Relaxed structures: Cr(110) on HfO2(110) (polar orthorhombic hafnia structure)

The metal film is strained to fit the substrate, and the learned potential PET-MAD placed it. DFT then relaxed the substrate's upper half and the film's two nearest planes, with the rest of the film rigid.

The substrate's slab alone (12 Hf and 24 O atoms), relaxed in r2SCAN+rVV10:
36
Lattice="0 5.0449 0 -7.2482 0 0 0 0 28.455" pbc="T T F"
O -2.454 1.201 5.5
O -6.848 3.395 5.515
O -2.361 3.814 5.671
Hf -4.039 0.007 5.947
O -5.944 0.827 6.04
Hf -0.706 4.971 5.973
O -4.441 3.233 6.796
Hf -6.286 2.542 7.247
Hf -2.484 2.509 7.228
O -0.796 1.267 7.596
O -3.631 0.718 7.706
O -0.757 3.81 7.702
O -5.897 1.255 9.059
O -3.083 3.217 9.101
O -5.811 3.787 9.154
Hf -0.362 0.016 9.394
Hf -4.152 5.023 9.566
O -2.184 0.693 9.977
O -0.677 3.215 10.413
Hf -5.964 2.501 10.815
Hf -2.507 2.54 10.987
O -4.307 1.265 11.227
O -7.035 0.695 11.28
O -4.221 3.778 11.321
O -2.113 1.29 12.678
O -6.484 3.242 12.676
O -2.074 3.791 12.784
Hf -3.831 0.022 13.134
Hf -0.384 5.033 13.153
O -5.676 0.713 13.584
O -4.173 3.352 14.342
Hf -6.078 2.53 14.434
Hf -2.164 2.451 14.407
O -0.508 1.293 14.709
O -3.27 0.875 14.865
O -0.415 3.726 14.882

The strained film alone (24 Cr atoms), relaxed in r2SCAN+rVV10:
24
Lattice="0 5.0449 0 -7.2482 0 0 0 0 28.455" pbc="T T F"
Cr -0.403 0.11 17.099
Cr -2.819 0.951 17.099
Cr -5.235 1.792 17.099
Cr -0.403 2.632 17.099
Cr -2.819 3.473 17.099
Cr -5.235 4.314 17.099
Cr -4.027 0.11 19.189
Cr -6.443 0.951 19.189
Cr -1.611 1.791 19.189
Cr -4.027 2.632 19.189
Cr -6.443 3.473 19.189
Cr -1.611 4.314 19.189
Cr -0.403 0.11 21.281
Cr -2.819 0.951 21.281
Cr -5.235 1.792 21.281
Cr -0.403 2.632 21.281
Cr -2.819 3.473 21.281
Cr -5.235 4.314 21.281
Cr -4.027 0.11 23.364
Cr -6.443 0.951 23.364
Cr -1.611 1.792 23.364
Cr -4.027 2.632 23.364
Cr -6.443 3.473 23.364
Cr -1.611 4.314 23.364
